Relaxed structures: amorphous SiO2/HfO2 with an oxide layer of 75% C and 25% Ge

Each slab has the added oxide between SiO2 below and HfO2 above. Learned potentials melted, quenched and relaxed it. DFT then relaxed only its middle, for up to 12 steps.

A slab (C6Ge2Hf24O112Si24), relaxed in r2SCAN:
168
Lattice="10.5 0 0 0 10.5 0 0 0 30" pbc="T T F"
O 7.592 0.254 5.246
O 5.003 0.852 5.237
O 8.409 8.034 5.251
O 2.281 0.068 5.523
O 10.147 10.115 5.472
O 7.334 5.437 5.623
O 4.732 4.597 5.686
O 6.743 2.852 5.792
Si 8.635 9.6 5.774
Si 6.46 1.243 5.906
Si 3.574 0.929 6.035
O 3.147 2.494 5.989
O 2.041 4.934 5.96
O 9.927 5.965 6.056
Si 8.407 6.592 6.082
Si 6.264 4.363 6.241
Si 3.355 4.049 6.375
Si 0.918 10.482 6.421
Si 0.693 5.272 6.827
O 0.814 1.424 7.143
O 8.428 9.501 7.383
O 3.861 0.274 7.51
O 6.341 0.931 7.499
O 0.218 3.897 7.492
O 7.872 6.981 7.574
O 0.94 9.397 7.625
O 5.873 8.886 7.69
O 6.105 4.55 7.873
O 3.555 4.084 8
O 1.153 6.205 8.055
Si 7.405 8.448 8.078
Si 0.314 2.493 8.233
Si 5.293 10.36 8.151
O 9.287 2.164 8.626
Si 4.897 4.13 8.914
O 5.253 2.551 9.135
Si 0.625 9.558 9.181
Si 1.247 6.65 9.647
O 1.924 10.43 9.607
O 5.192 0.072 9.742
O 1.067 2.575 9.7
O 7.481 8.502 9.681
O 9.807 10.335 9.674
O 0.522 8.085 9.793
Si 8.962 1.201 9.871
O 7.419 0.959 9.967
Si 5.923 1.491 10.131
O 4.972 7.906 10.399
O 4.843 4.576 10.508
O 0.399 5.567 10.465
O 2.678 6.849 10.492
Si 6.529 8.071 10.903
Si 2.332 0.173 11.127
O 9.437 1.996 11.195
Si 0.509 2.354 11.251
Si 3.629 7.912 11.327
O 3.598 1.143 11.377
O 7.113 6.699 11.477
O 5.953 2.269 11.554
O 2.668 9.191 11.647
O 1.162 1.003 11.878
Si 5.296 3.738 11.889
O 8.861 4.814 11.906
Si 10.456 5.104 11.948
O 6.528 9.177 12.092
O 0.723 3.667 12.17
Si 7.596 5.598 12.553
O 6.339 4.598 12.72
O 4.35 7.935 12.852
Ge 4.007 1.479 13.04
O 4.163 3.226 12.976
O 0.278 6.201 13.096
Si 5.44 9.106 13.302
O 5.018 0.165 13.572
O 8.025 6.2 13.969
O 2.654 1.201 14.16
O 9.027 8.898 14.155
Hf 9.717 7.044 14.579
O 6.121 8.647 14.702
O 2.675 9.647 15.093
C 2.629 0.42 15.22
Ge 7.715 8.962 15.312
O 1.703 3.834 15.455
C 0.643 4.276 15.495
O 10.066 4.744 15.516
O 0.482 7.374 16.132
O 2.503 1.002 16.318
O 8.39 7.691 16.323
O 7.571 10.488 16.3
Hf 2.317 8.286 16.677
O 3.092 6.277 16.761
O 0.276 2.188 17.492
O 0.892 9.498 17.457
O 6.106 5.945 17.605
C 7.573 10.476 17.632
Hf 9.786 8.118 17.804
O 3.64 8.873 17.946
C 2.788 6.018 17.967
O 7.913 9.383 18.225
Hf 1.913 0.729 18.301
O 7.277 1.006 18.253
C 9.852 2.394 18.32
O 8.852 3.163 18.261
C 6.62 5.644 18.59
O 1.902 6.798 18.551
O 3.853 0.919 18.725
O 3.292 5.119 18.712
O 9.526 6.404 18.666
O 9.896 1.661 19.446
O 7.122 5.346 19.604
O 9.738 9.035 19.681
O 1.961 2.17 19.765
O 1.964 9.804 19.756
Hf 4.01 9.259 19.9
O 5.895 2.697 20.001
O 5.931 8.913 19.978
Hf 7.752 2.267 20.104
Hf 4.018 2.188 20.32
O 0.712 4.5 20.496
Hf 9.571 5.769 20.507
Hf 7.758 9.143 20.527
Hf 2.325 5.76 20.593
O 0.629 7.028 20.97
O 3.359 7.571 20.99
Hf 0.714 9.127 21.049
O 8.074 0.534 21.068
Hf 0.517 2.406 21.089
O 8.876 3.719 21.09
O 3.902 0.419 21.221
O 3.377 4.024 21.165
O 8.473 7.386 21.216
O 0.302 0.507 21.555
O 2.029 2.214 22.786
O 7.277 2.217 22.797
O 2.026 5.718 22.79
O 7.273 5.72 22.803
O 2.024 9.209 22.786
O 7.272 9.213 22.799
O 4.558 2.213 22.987
O 9.805 2.215 22.991
O 4.556 5.713 22.984
O 9.802 5.715 22.991
O 4.553 9.211 22.992
O 9.801 9.211 22.995
Hf 3.444 0.462 23.269
Hf 8.692 0.463 23.281
Hf 3.442 3.963 23.269
Hf 8.69 3.964 23.284
Hf 3.439 7.461 23.272
Hf 8.686 7.463 23.285
Hf 0.782 2.211 24.374
Hf 6.027 2.212 24.381
Hf 0.777 5.712 24.377
Hf 6.022 5.712 24.384
Hf 0.781 9.209 24.376
Hf 6.026 9.211 24.384
O 2.075 0.459 24.74
O 2.075 3.958 24.743
O 4.88 0.464 24.803
O 7.322 0.465 24.752
O 10.135 0.463 24.803
O 4.879 3.965 24.8
O 7.322 3.96 24.758
O 10.134 3.965 24.805
O 2.075 7.465 24.75
O 4.879 7.459 24.803
O 7.322 7.467 24.764
O 10.133 7.46 24.808

A slab (C6Ge2Hf24O112Si24), relaxed in r2SCAN:
168
Lattice="10.5 0 0 0 10.5 0 0 0 30" pbc="T T F"
O 1.678 7.81 5.115
O 2.26 10.498 5.348
O 1.025 2.388 5.558
O 1.518 5.007 5.613
O 9.948 6.637 5.58
O 4.038 8.484 5.767
O 7.526 5.428 5.886
Si 1.042 6.544 5.897
Si 2.509 8.99 5.873
Si 2.102 1.363 6.223
O 3.497 2.172 6.213
O 5.216 6.1 6.248
O 5.747 3.474 6.288
Si 0.705 3.779 6.333
O 9.637 4.157 6.306
O 5.687 0.768 6.373
Si 9.001 5.64 6.435
Si 6.244 4.941 6.734
Si 4.978 2.168 6.828
Si 4.938 7.596 6.776
O 6.199 8.6 7.048
O 2.074 9.091 7.426
O 1.365 6.654 7.496
Si 6.011 10.142 7.514
O 1.629 1.094 7.772
O 0.963 3.523 7.935
O 8.922 6.267 7.927
O 4.189 7.248 8.144
O 7.383 0.137 8.182
O 9.574 1.588 8.231
O 6.573 4.87 8.341
Si 1.471 7.997 8.421
O 4.911 2.234 8.471
O 4.709 10.22 8.54
Si 0.591 2.062 8.575
O 10.448 8.305 8.848
Si 8.236 1.189 9.05
Si 9.5 7.034 9.221
O 7.493 2.58 9.259
Si 4.621 1.019 9.521
Si 6.982 4.028 9.671
Si 3.821 7.197 9.709
O 2.337 7.838 9.769
O 3.794 5.626 10.027
O 10.344 5.904 10.066
O 0.653 2.096 10.188
O 8.355 7.633 10.216
O 8.589 0.422 10.406
O 3.322 1.328 10.44
O 5.78 0.745 10.624
O 5.676 3.829 10.589
O 8.115 4.704 10.61
O 4.75 7.907 10.836
Si 4.46 4.71 11.16
Si 9.535 5.161 11.27
O 3.271 3.75 11.61
Si 0.366 2.342 11.769
Si 3.24 2.172 11.855
O 10.319 3.888 11.908
Si 8.429 7.745 11.85
Si 8.659 0.265 11.998
Si 5.679 0.686 12.237
O 9.243 6.391 12.331
O 9.027 9.203 12.305
O 5.04 5.58 12.386
Ge 5.308 7.293 12.402
O 9.793 1.331 12.452
O 1.774 1.972 12.516
O 6.975 7.696 12.52
O 7.238 0.715 12.701
O 4.605 1.836 12.708
O 4.926 9.869 12.801
O 1.222 7.706 13.675
O 2.021 5.53 13.801
C 1.623 6.618 13.752
O 4.613 7.707 13.955
Si 4.637 9.294 14.31
O 7.714 4.325 14.871
O 3.13 9.662 14.855
C 7.502 3.22 15.129
O 10.385 2.913 15.285
O 5.746 9.875 15.295
O 7.291 2.091 15.364
C 0.912 3.198 15.749
O 10.289 5.752 15.75
C 10.03 6.828 16.099
C 2.64 9.904 16.076
O 1.942 3.476 16.21
O 2.582 0.607 16.441
O 9.747 7.906 16.43
O 2.237 8.91 16.73
Hf 6.16 0.579 16.837
O 4.989 2.114 17.129
O 5.404 6.79 17.7
O 7.84 0.252 17.794
C 6.446 6.367 17.907
O 4.815 10.19 17.982
O 7.528 5.94 18.117
O 1.755 6.469 18.084
Hf 3.424 1.494 18.191
Hf 1.815 8.299 18.744
O 2.003 0.002 19.032
O 2.541 3.071 19.057
O 10.283 4.409 19.108
O 10.275 8.644 19.312
O 7.109 3.47 19.392
Hf 1.683 4.997 19.462
O 6.855 8.706 19.516
Hf 8.531 10.108 19.539
O 3.631 8.31 19.719
Hf 8.564 4.691 19.854
Hf 5.211 9.957 19.948
O 4.392 1.346 20.018
O 9.982 0.812 20.119
O 3.566 5.246 20.177
O 6.952 0.626 20.47
Ge 1.108 0.361 20.557
O 1.509 6.834 20.63
O 8.68 6.526 20.762
Hf 6.798 2.564 21.104
Hf 3.244 2.957 21.111
O 5.626 6.324 21.171
Hf 3.747 6.908 21.179
Hf 6.996 7.656 21.233
Hf 10.32 7.786 21.171
O 2.039 1.423 21.476
O 1.248 9.317 21.48
O 8.438 3.753 21.575
O 1.717 4.152 21.551
O 8.671 9.057 21.55
O 5.155 3.502 21.656
O 5.248 8.937 21.663
O 3.407 2.615 23.273
O 6.909 2.616 23.274
O 10.409 2.617 23.276
O 3.409 7.866 23.262
O 6.906 7.868 23.262
O 10.409 7.871 23.261
O 3.409 5.139 23.468
O 6.91 5.14 23.466
O 10.409 5.142 23.456
O 3.408 10.392 23.457
O 6.908 10.392 23.46
O 10.408 10.396 23.458
Hf 1.657 9.277 23.744
Hf 5.157 9.276 23.742
Hf 8.658 9.279 23.743
Hf 1.658 4.025 23.757
Hf 5.159 4.026 23.758
Hf 8.659 4.025 23.758
Hf 3.409 6.614 24.849
Hf 6.91 6.614 24.849
Hf 10.409 6.613 24.843
Hf 3.408 1.358 24.852
Hf 6.908 1.358 24.854
Hf 10.409 1.358 24.856
O 1.659 2.651 25.229
O 5.157 2.651 25.227
O 8.657 2.651 25.23
O 1.657 7.904 25.215
O 5.156 7.905 25.216
O 8.655 7.904 25.212
O 1.658 0.208 25.275
O 5.157 0.209 25.273
O 8.658 0.209 25.277
O 1.654 5.464 25.278
O 5.159 5.464 25.281
O 8.662 5.465 25.278

A slab (C6Ge2Hf24O112Si24), relaxed in r2SCAN:
168
Lattice="10.5 0 0 0 10.5 0 0 0 30" pbc="T T F"
O 5.72 2.302 5.221
O 0.426 2.668 5.156
O 3.056 2.138 5.279
O 8.345 2.953 5.309
O 6.562 4.777 5.787
Si 6.883 3.196 5.917
Si 9.728 3.36 6.017
Si 4.426 1.811 6.069
Si 1.737 2.535 6.112
O 10.031 4.957 6.142
O 4.343 6.039 6.111
O 3.531 8.483 6.19
O 1.696 6.511 6.29
O 4.562 0.267 6.446
Si 3.181 6.99 6.691
Si 5.746 5.693 6.836
O 1.871 3.975 6.881
Si 0.891 5.282 6.982
O 1.403 1.349 7.188
O 6.633 6.939 7.324
Si 4.098 9.515 7.312
O 4.299 2.592 7.493
O 6.863 2.815 7.511
O 9.836 2.84 7.571
O 9.449 0.381 8.046
Si 0.095 1.511 8.144
O 5.412 4.876 8.197
O 5.341 8.984 8.201
Si 5.512 3.273 8.311
O 3.284 7.019 8.326
O 7.892 8.933 8.373
O 0.522 5.616 8.52
Si 6.588 8.017 8.528
O 2.936 9.624 8.464
Si 8.508 10.192 9.124
Si 2.829 8.247 9.313
O 0.677 1.46 9.65
O 1.31 7.909 9.709
O 7.401 0.691 9.795
O 5.357 2.883 9.84
Si 0.65 6.433 9.904
O 6.467 7.367 10.059
O 9.439 9.624 10.298
O 9.709 6.728 10.578
O 3.793 8.465 10.584
O 9.299 3.57 10.953
O 1.562 5.638 10.998
O 2.706 0.256 11.121
Si 1.363 1.168 11.084
O 6.289 4.964 11.226
O 5.4 0.042 11.341
Si 6.829 0.812 11.325
Si 5.63 3.499 11.313
Si 6.415 6.563 11.513
Si 3.961 9.8 11.511
O 1.786 2.626 11.606
O 6.62 2.33 11.898
Si 9.479 10.004 11.853
O 0.228 0.513 12.068
C 9.36 3.393 12.1
O 4.236 3.627 12.098
Si 9.405 7.058 12.144
O 8.036 0.179 12.244
O 7.83 6.751 12.318
Si 1.558 5.834 12.627
O 5.25 7.011 12.572
O 9.663 8.598 12.623
Si 2.813 3.183 12.715
O 10.496 6.185 13.007
O 2.592 6.992 13.034
O 3.928 9.236 13.018
O 9.423 3.217 13.244
O 2.063 4.471 13.345
Si 4.014 7.664 13.463
O 3.093 1.953 13.713
O 6.577 4.229 14.279
O 7.418 10.039 14.893
C 7.227 3.545 14.956
C 8.58 10.073 15.037
O 4.135 7.6 15.081
O 9.726 10.1 15.141
Ge 3.579 1.375 15.252
O 5.383 1.466 15.343
O 3.194 10.209 15.502
O 7.878 2.893 15.661
O 7.394 6.888 15.836
C 6.593 6.293 16.41
O 2.829 2.335 16.476
Ge 6.133 0.501 16.584
Hf 3.523 8.707 16.659
O 1.6 7.753 16.893
O 5.545 9.363 16.869
O 5.791 5.651 16.976
O 7.639 0.535 17.438
O 1.986 5.65 17.393
C 1.16 6.63 17.352
O 10.496 0.653 17.78
O 10.457 6.504 17.807
O 2.078 10.299 17.847
O 5.011 1.01 18.091
C 0.852 10.283 18.125
Hf 3.252 1.889 18.334
O 3.972 3.647 18.831
O 4.111 8.719 18.794
O 7.71 3.784 18.937
O 0.307 9.326 18.882
O 0.54 4.037 19.029
O 7.555 6.245 19.038
O 7.556 8.873 18.995
Hf 8.861 0.022 19.114
Hf 5.825 9.875 19.101
Hf 9.313 5.152 19.222
Hf 2.475 4.971 19.305
O 4.152 6.12 19.263
Hf 5.884 5.107 19.464
O 1.986 1.602 19.801
O 7.048 0.83 19.982
O 9.476 1.551 20.238
O 1.968 6.755 20.189
O 9.553 6.699 20.519
Hf 7.651 2.642 20.593
Hf 0.642 2.735 20.605
Hf 7.676 7.631 20.59
Hf 3.957 7.726 20.559
Hf 0.619 8.154 20.619
O 5.89 6.623 20.86
O 5.631 9.148 20.947
O 6.029 3.867 20.988
O 9.282 4.016 21.014
O 9.238 9.254 20.952
O 2.134 4.096 21.078
O 2.34 9.098 21.073
O 0.553 2.767 22.699
O 4.055 2.767 22.695
O 7.562 2.765 22.699
O 0.552 8.018 22.688
O 4.054 8.019 22.689
O 7.558 8.014 22.691
O 0.552 0.045 22.883
O 4.056 0.045 22.885
O 7.555 0.042 22.88
O 0.55 5.292 22.891
O 4.052 5.291 22.892
O 7.555 5.291 22.891
Hf 2.3 4.178 23.181
Hf 5.803 4.179 23.183
Hf 9.303 4.174 23.186
Hf 2.302 9.431 23.169
Hf 5.804 9.428 23.172
Hf 9.304 9.425 23.169
Hf 0.552 1.51 24.278
Hf 4.055 1.514 24.277
Hf 7.556 1.507 24.278
Hf 0.551 6.766 24.274
Hf 4.051 6.767 24.275
Hf 7.554 6.764 24.277
O 2.3 8.058 24.641
O 5.799 8.059 24.647
O 9.303 8.057 24.647
O 2.303 0.363 24.697
O 5.808 0.363 24.701
O 9.302 0.358 24.698
O 2.305 2.804 24.652
O 5.802 2.805 24.652
O 9.304 2.802 24.66
O 2.3 5.617 24.705
O 5.803 5.619 24.704
O 9.301 5.615 24.708

A slab (C6Ge2Hf24O112Si24), relaxed in r2SCAN:
168
Lattice="10.5 0 0 0 10.5 0 0 0 30" pbc="T T F"
O 8.34 2.939 5.11
O 9.342 5.638 5.349
O 2.795 9.296 5.54
O 4.373 0.968 5.698
O 0.444 3.66 5.708
O 0.24 7.899 5.673
Si 9.357 4.074 5.796
O 2.63 5.498 5.814
O 7.881 7.636 6.07
O 5.598 9.187 6.12
O 5.832 3.13 6.238
Si 9.432 7.019 6.217
Si 4.148 9.952 6.245
O 2.979 3.093 6.315
Si 1.805 4.212 6.44
O 5.072 6.774 6.407
Si 1.552 8.604 6.413
Si 4.413 2.364 6.546
Si 7.42 2.819 6.518
Si 6.339 7.835 6.684
Si 3.541 6.37 6.862
O 8.438 3.956 7.194
O 2.469 7.542 7.277
O 0.802 9.751 7.276
O 7.462 1.465 7.451
O 9.897 6.681 7.757
O 3.784 10.035 7.838
O 1.189 4.68 7.896
O 4.423 2.023 8.134
O 3.766 5.393 8.137
O 6.7 7.83 8.262
Si 0.62 0.262 8.516
O 9.77 1.144 8.502
O 1.883 1.278 8.516
Si 3.447 0.871 8.699
Si 0.252 5.694 8.758
Si 8.202 1.289 8.906
O 9.661 4.885 9.641
Si 4.359 5.3 9.613
O 5.941 5.662 9.561
O 7.802 2.616 9.749
Si 6.618 7.142 9.725
O 0.626 9.862 9.841
O 7.836 0.056 9.944
O 1.122 6.5 9.899
O 3.751 0.613 10.232
O 4.01 3.857 10.267
O 8.005 6.784 10.502
O 5.749 8.24 10.544
O 3.774 6.42 10.614
Si 8.935 5.505 10.954
Si 7.503 2.878 11.327
Si 0.59 9.802 11.446
Si 0.992 6.758 11.524
Si 8.054 0.01 11.597
O 5.955 2.949 11.71
O 8.164 4.303 11.71
Si 3.339 0.625 11.786
Si 4.44 3.429 11.786
O 0.979 8.32 11.868
O 1.761 0.293 12.016
O 10.089 6.066 11.951
Si 5.462 8.825 12.033
O 9.574 10.057 11.952
O 8.017 1.555 12.117
Si 3.805 6.288 12.236
O 3.58 2.152 12.329
O 6.926 9.558 12.326
O 4.345 9.976 12.353
O 2.199 6.278 12.529
O 4.332 4.799 12.674
O 4.789 7.491 12.792
O 1.46 3.679 14.126
C 1.563 2.578 14.48
O 1.661 1.482 14.845
O 10.446 6.239 14.909
O 9.218 1.992 15.37
C 0.994 6.269 15.377
O 2.883 9.137 15.41
C 3.942 9.551 15.653
O 2.061 6.323 15.859
O 4.999 9.983 15.858
C 9.053 1.535 16.417
O 7.844 8.609 16.471
O 3.851 2.376 16.742
O 7.01 3.577 16.711
C 8.797 8.204 16.967
C 7.784 4.625 17.175
O 7.348 5.748 17.315
O 8.888 1.009 17.447
Ge 5.345 3.256 17.419
O 9.034 4.277 17.415
O 9.808 7.828 17.433
O 4.554 4.776 17.546
O 1.696 4.154 17.825
O 4.161 7.694 17.826
Ge 2.482 2.541 17.872
Hf 3.146 6.058 17.962
O 1.104 1.506 18.083
O 5.918 2.13 18.59
Hf 10.427 4.509 19
O 1.296 6.412 19.078
O 3.383 2.383 19.414
O 1.028 9.529 19.535
O 9.042 9.583 19.489
Hf 10.373 0.761 19.597
O 9.276 6.077 19.623
O 6.189 9.726 19.606
O 3.708 9.832 19.608
O 9.549 2.74 19.651
Hf 4.865 8.093 19.691
O 3.862 6.161 19.798
Hf 5.068 0.911 19.912
Hf 10.365 7.892 19.901
O 1.252 4.294 20.647
O 6.853 4.309 20.552
O 6.589 7.517 20.661
O 1.268 1.067 21.022
Hf 7.715 9.674 20.985
O 6.637 1.152 21.133
Hf 7.995 2.765 21.067
Hf 2.407 6.036 21.117
Hf 7.805 5.963 21.061
Hf 2.373 9.681 21.085
Hf 2.481 2.749 21.193
O 1.258 7.793 21.346
O 9.105 0.801 21.431
O 3.798 8.046 21.508
O 9.038 7.959 21.52
O 3.806 0.986 21.595
O 3.61 4.383 21.672
O 9.109 4.396 21.684
O 2.622 2.664 23.22
O 7.873 2.664 23.21
O 2.623 6.163 23.221
O 7.874 6.163 23.21
O 2.622 9.665 23.221
O 7.873 9.665 23.211
O 5.148 2.659 23.416
O 10.4 2.661 23.411
O 5.148 6.158 23.414
O 10.401 6.161 23.409
O 5.147 9.659 23.416
O 10.399 9.659 23.412
Hf 4.035 0.91 23.707
Hf 9.287 0.91 23.695
Hf 4.035 4.409 23.707
Hf 9.287 4.41 23.695
Hf 4.036 7.909 23.706
Hf 9.287 7.909 23.695
Hf 1.369 2.659 24.803
Hf 6.624 2.659 24.797
Hf 1.369 6.159 24.802
Hf 6.623 6.158 24.796
Hf 1.37 9.659 24.803
Hf 6.624 9.658 24.797
O 0.223 0.909 25.223
O 2.664 0.913 25.18
O 5.477 0.909 25.228
O 7.917 0.912 25.168
O 0.223 4.411 25.225
O 2.664 4.41 25.179
O 5.476 4.409 25.228
O 7.916 4.411 25.166
O 0.222 7.908 25.225
O 2.664 7.912 25.177
O 5.476 7.908 25.228
O 7.916 7.911 25.165

A slab (C6Ge2Hf24O112Si24), relaxed in r2SCAN:
168
Lattice="10.5 0 0 0 10.5 0 0 0 30" pbc="T T F"
O 6.88 1.986 5.241
O 9.453 3.037 5.231
O 0.9 5.006 5.335
O 8.8 5.603 5.455
O 7.811 8.13 5.476
O 8.746 0.333 5.614
O 3.539 5.602 5.632
O 6.226 5.941 5.734
Si 8.409 1.913 5.817
O 1.839 7.519 5.845
O 4.389 0.881 5.894
O 4.967 3.49 5.94
Si 9.922 4.499 5.851
Si 2.026 5.938 6.098
Si 7.684 6.596 6.078
O 2.057 10.131 6.146
Si 5.539 1.998 6.164
O 10.185 8.838 6.164
Si 8.664 9.329 6.225
Si 4.941 5.082 6.251
Si 1.22 8.806 6.588
Si 3.386 0.126 6.935
O 8.416 2.32 7.388
O 10.035 4.465 7.48
O 3.985 9.291 7.621
O 5.978 1.661 7.71
O 1.813 5.718 7.699
O 7.998 6.759 7.692
O 8.048 9.364 7.745
O 4.933 5.23 7.854
O 3.024 1.074 8.178
O 1.264 8.725 8.209
O 1.68 3.224 8.277
Si 0.859 4.606 8.394
O 5.887 7.891 8.403
Si 7.259 2.281 8.504
Si 7.469 8.053 8.544
Si 4.512 8.521 8.922
Si 2.795 2.38 9.064
O 6.755 3.709 9.089
Si 5.263 4.351 9.159
O 4.168 3.18 9.295
O 10.128 10.416 9.411
O 3.575 7.299 9.451
Si 0.729 9.235 9.626
O 7.863 1.414 9.71
O 0.494 4.9 9.938
O 7.777 8.181 10.123
O 4.821 9.45 10.226
Si 9.164 0.769 10.41
O 5.162 5.352 10.42
O 0.083 8 10.448
O 2.218 2.025 10.51
O 1.941 9.779 10.562
Si 3.938 6.367 10.745
O 10.086 1.9 11.098
O 2.681 5.495 11.212
Si 1.144 5.046 11.426
O 8.571 10.295 11.549
Si 7.87 8.837 11.614
Si 1.095 2.111 11.659
Si 4.836 8.946 11.781
O 4.429 7.38 11.897
O 8.013 4.645 12.138
Si 10.484 7.713 12.054
O 1.128 3.631 12.231
Si 2.055 9.908 12.189
C 7.132 3.914 12.34
O 0.378 6.168 12.29
O 6.39 9.034 12.285
O 6.249 3.179 12.538
O 8.924 7.943 12.482
O 3.644 9.749 12.573
O 1.487 0.872 12.653
O 1.068 8.728 12.771
O 4.249 5.12 13.978
O 8.739 1.797 14.19
C 3.91 4.046 14.228
C 9.049 0.7 14.439
O 3.564 2.957 14.464
O 9.361 10.101 14.663
O 7.346 6.81 15.024
O 0.134 6.849 15.189
O 5.913 10.254 15.554
O 0.828 2.839 15.671
C 0.812 7.535 15.835
C 5.067 9.491 15.751
C 7.848 7.418 15.86
O 4.239 8.707 15.927
O 1.493 8.231 16.471
Ge 2.284 2.829 16.689
O 8.348 8.068 16.691
Ge 10.099 2.881 16.934
O 3.01 4.361 16.938
O 3.013 1.312 16.961
O 9.158 1.481 17.191
O 9.14 4.268 17.178
O 1.023 2.87 18.233
O 7.072 6.402 18.7
O 4.37 6.476 18.662
O 4.378 9.741 18.671
O 7.071 9.8 18.71
O 1.855 6.434 18.796
O 9.566 6.454 18.769
O 1.865 9.782 18.834
O 9.564 9.759 18.769
Hf 3.243 0.886 18.948
Hf 8.272 0.935 18.918
O 7.206 2.858 18.853
Hf 3.241 4.827 18.925
Hf 8.273 4.769 18.931
O 3.984 2.856 18.977
Hf 3.149 8.108 19.146
Hf 8.438 8.108 19.125
O 9.85 1.299 20.18
O 9.85 4.416 20.19
Hf 0.474 6.346 20.227
Hf 0.464 9.87 20.233
Hf 0.614 2.857 20.313
Hf 5.694 2.858 20.256
Hf 5.759 6.387 20.26
Hf 5.764 9.826 20.266
O 4.674 4.682 20.438
O 4.679 1.034 20.451
O 1.912 1.182 20.617
O 1.915 4.539 20.605
O 4.588 8.106 20.593
O 9.882 8.106 20.593
O 7.16 1.031 20.719
O 7.155 4.682 20.723
O 1.88 8.092 20.745
O 7.161 8.102 20.722
O 0.754 2.85 22.371
O 6.004 2.855 22.379
O 0.752 6.353 22.371
O 6.004 6.355 22.378
O 0.755 9.855 22.375
O 6.006 9.857 22.379
O 3.284 2.856 22.566
O 8.533 2.857 22.573
O 3.284 6.354 22.571
O 8.534 6.358 22.578
O 3.285 9.854 22.57
O 8.535 9.859 22.573
Hf 2.17 1.104 22.852
Hf 7.419 1.108 22.862
Hf 2.171 4.603 22.853
Hf 7.422 4.607 22.863
Hf 2.172 8.104 22.855
Hf 7.422 8.108 22.861
Hf 4.755 2.854 23.962
Hf 10.009 2.854 23.96
Hf 4.758 6.354 23.963
Hf 10.011 6.355 23.962
Hf 4.757 9.854 23.962
Hf 10.009 9.857 23.962
O 0.807 1.105 24.331
O 6.055 1.104 24.339
O 0.807 4.603 24.328
O 6.056 4.606 24.337
O 0.807 8.1 24.331
O 6.056 8.104 24.334
O 3.612 1.107 24.378
O 8.864 1.108 24.387
O 3.612 4.604 24.383
O 8.866 4.606 24.389
O 3.613 8.105 24.384
O 8.866 8.111 24.388
